Relaxed crystal structures

GaSnSbSe5 (P63mc), relaxed in r2SCAN+rVV10:
{"group": "P6_3mc", "cell": {"a": 3.896, "c": 31.615}, "sites": [["Ga", "2b", "1/3", "2/3", 0], ["Sn", "2b", "1/3", "2/3", 0.3696], ["Sb", "2b", "1/3", "2/3", 0.678], ["Se", "2a", 0, 0, 0.1256], ["Se", "2a", 0, 0, 0.3215], ["Se", "2b", "1/3", "2/3", 0.2302], ["Se", "2b", "1/3", "2/3", 0.533], ["Se", "2b", "1/3", "2/3", 0.9253]]}

GaSnSbSe5 (P3m1), relaxed in r2SCAN+rVV10:
{"group": "P3m1", "cell": {"a": 3.895, "c": 16.083}, "sites": [["Ga", "1a", 0, 0, 0], ["Se", "1c", "2/3", "1/3", 0.0656], ["Se", "1a", 0, 0, 0.855], ["Sb", "1b", "1/3", "2/3", 0.7398], ["Se", "1c", "2/3", "1/3", 0.6393], ["Se", "1a", 0, 0, 0.4521], ["Sn", "1c", "2/3", "1/3", 0.3557], ["Se", "1b", "1/3", "2/3", 0.2587]]}

GaSnSbSe5 (P21/m), relaxed in r2SCAN+rVV10:
{"group": "P2_1/m", "cell": {"a": 6.314, "b": 3.898, "c": 18.749, "beta": 99.42}, "sites": [["Sn", "2e", 0.9482, 0.25, 0.0836], ["Se", "2e", 0.2606, 0.25, 1.0023], ["Se", "2e", 0.1693, 0.75, 0.1701], ["Se", "2e", 0.6558, 0.25, 0.1683], ["Sb", "2e", 0.8873, 0.75, 0.2576], ["Se", "2e", 0.1859, 0.25, 0.3329], ["Ga", "2e", 0.0067, 0.25, 0.4321], ["Se", "2e", 0.7705, 0.75, 0.4462]]}

GaSnSbSe5 (Pnma), relaxed in r2SCAN+rVV10:
{"group": "Pnma", "cell": {"a": 34.859, "b": 3.887, "c": 6.294}, "sites": [["Sn", "4c", 0.047, 0.25, 0.9798], ["Se", "4c", -0.0119, 0.25, 0.2549], ["Se", "4c", 0.0818, 0.75, 0.2243], ["Se", "4c", 0.1065, 0.25, 0.7262], ["Sb", "4c", 0.1427, 0.75, 0.9788], ["Se", "4c", 0.169, 0.25, 0.2943], ["Ga", "4c", 0.2319, 0.25, 1.168], ["Se", "4c", 0.2716, 0.75, 0.2742]]}

GaSnSbSe5 (P21/m), relaxed in r2SCAN+rVV10:
{"group": "P2_1/m", "cell": {"a": 6.265, "b": 3.883, "c": 34.996, "beta": 90.55}, "sites": [["Sn", "2e", 0.9934, 0.25, 0.047], ["Se", "2e", 0.2527, 0.25, 0.986], ["Sn", "2e", 0.9773, 0.75, 0.1411], ["Se", "2e", 0.2403, 0.75, 0.0804], ["Se", "2e", 0.7342, 0.25, 0.1078], ["Se", "2e", 0.2289, 0.25, 0.175], ["Se", "2e", 0.7319, 0.75, 0.2012], ["Sb", "2e", 0.99, 0.25, 0.2364], ["Se", "2e", 0.3089, 0.75, 0.2626], ["Ga", "2e", 0.1855, 0.75, 0.3252], ["Se", "2e", 0.292, 0.25, 0.3649], ["Ga", "2e", 0.6869, 0.25, 0.3617], ["Se", "2e", 0.7902, 0.75, 0.3221], ["Se", "2e", 0.8135, 0.25, 0.4247], ["Sb", "2e", 0.5014, 0.75, 0.451], ["Se", "2e", 0.2533, 0.25, 0.4894]]}

GaSnSbSe5 (C2/m), relaxed in r2SCAN+rVV10:
{"group": "C2/m", "cell": {"a": 13.091, "b": 3.971, "c": 19.16, "beta": 113.89}, "sites": [["Sb", "4i", 0.1004, 0, 0.1003], ["Se", "4i", 0.1274, 0, 0.9787], ["Se", "4i", 0.7768, 0, 0.1664], ["Ga", "4i", 0.7415, 0, 0.2771], ["Se", "4i", 0.3273, 0, 0.3617], ["Se", "4i", 0.5434, 0, 0.2406], ["Sn", "4i", 0.5299, 0, 0.3676], ["Se", "4i", 0.123, 0, 0.4548]]}

GaSnSbSe5 (C2/m), no spin, relaxed in r2SCAN+rVV10:
{"group": "C2/m", "cell": {"a": 12.907, "b": 3.947, "c": 17.554, "beta": 94.12}, "sites": [["Sb", "4i", 0.2739, 0, 0.0952], ["Se", "4i", 0.3658, 0, 0.9699], ["Se", "4i", 0.9292, 0, 0.1508], ["Ga", "4i", 0.8527, 0, 0.2675], ["Se", "4i", 0.3944, 0, 0.3536], ["Se", "4i", 0.6673, 0, 0.2413], ["Sn", "4i", 0.5962, 0, 0.3698], ["Se", "4i", 0.1438, 0, 0.4581]]}

GaSnSbSe5 (P21/m), relaxed in r2SCAN+rVV10:
{"group": "P2_1/m", "cell": {"a": 6.245, "b": 3.88, "c": 70.202, "beta": 90.27}, "sites": [["Sn", "2e", 0.9992, 0.25, 0.0235], ["Sn", "2e", 0.9965, 0.75, 0.0705], ["Sn", "2e", 0.9902, 0.25, 0.1175], ["Sn", "2e", 0.9767, 0.75, 0.1644], ["Sb", "2e", 0.9886, 0.25, 0.212], ["Sb", "2e", 0.4934, 0.75, 0.3192], ["Sb", "2e", 0.4892, 0.25, 0.368], ["Sb", "2e", 0.9951, 0.75, 0.4756], ["Ga", "2e", 0.1825, 0.75, 0.2563], ["Ga", "2e", 0.683, 0.25, 0.2746], ["Ga", "2e", 0.2984, 0.75, 0.4126], ["Ga", "2e", 0.7993, 0.25, 0.431], ["Se", "2e", 0.2517, 0.25, 0.9923], ["Se", "2e", 0.2501, 0.75, 0.0394], ["Se", "2e", 0.7463, 0.25, 0.0546], ["Se", "2e", 0.7418, 0.75, 0.1014], ["Se", "2e", 0.2467, 0.25, 0.0865], ["Se", "2e", 0.2391, 0.75, 0.1339], ["Se", "2e", 0.7324, 0.25, 0.148], ["Se", "2e", 0.2289, 0.25, 0.1813], ["Se", "2e", 0.7305, 0.75, 0.1945], ["Se", "2e", 0.3077, 0.75, 0.2251], ["Se", "2e", 0.2872, 0.25, 0.2762], ["Se", "2e", 0.7864, 0.75, 0.2548], ["Se", "2e", 0.8073, 0.25, 0.306], ["Se", "2e", 0.2444, 0.25, 0.3384], ["Se", "2e", 0.7383, 0.75, 0.3489], ["Se", "2e", 0.1752, 0.75, 0.3812], ["Se", "2e", 0.1957, 0.25, 0.4324], ["Se", "2e", 0.6946, 0.75, 0.4112], ["Se", "2e", 0.6795, 0.25, 0.4625], ["Se", "2e", 0.2463, 0.25, 0.4947]]}

GaSnSbSe5 (Pnma), relaxed in r2SCAN+rVV10:
{"group": "Pnma", "cell": {"a": 36.836, "b": 3.839, "c": 6.321}, "sites": [["Sb", "4c", 0.0442, 0.25, 1.0034], ["Se", "4c", 0.9887, 0.25, 0.2628], ["Se", "4c", 0.0802, 0.75, 0.2855], ["Se", "4c", 0.1231, 0.25, 0.7482], ["Sn", "4c", 0.1329, 0.75, 1.0261], ["Se", "4c", 0.1743, 0.25, 0.2479], ["Ga", "4c", 0.2328, 0.25, 0.1006], ["Se", "4c", 0.2702, 0.75, 0.2118]]}

GaSnSbSe5 (P-1), relaxed in r2SCAN+rVV10:
{"group": "P-1", "cell": {"a": 6.662, "b": 7.414, "c": 17.349, "alpha": 93.07, "beta": 90.26, "gamma": 90.31}, "sites": [["Ga", "2i", 0.2291, 0.4696, 0.2028], ["Ga", "2i", 0.2685, 0.7652, 0.8905], ["Sn", "2i", 0.2512, 0.0674, 0.5481], ["Sn", "2i", 0.2546, 0.7856, 0.3574], ["Sb", "2i", 0.2348, 0.0736, 0.0523], ["Sb", "2i", 0.2602, 0.3685, 0.7398], ["Se", "2i", 0.0642, 0.7217, 0.7762], ["Se", "2i", 0.0798, 0.7301, 0.0064], ["Se", "2i", 0.0856, 0.1056, 0.4072], ["Se", "2i", 0.0927, 0.3912, 0.6016], ["Se", "2i", 0.1236, 0.786, 0.2119], ["Se", "2i", 0.3712, 0.0837, 0.91], ["Se", "2i", 0.4135, 0.751, 0.4986], ["Se", "2i", 0.4163, 0.0338, 0.6879], ["Se", "2i", 0.413, 0.4511, 0.3225], ["Se", "2i", 0.4368, 0.4215, 0.0909]]}
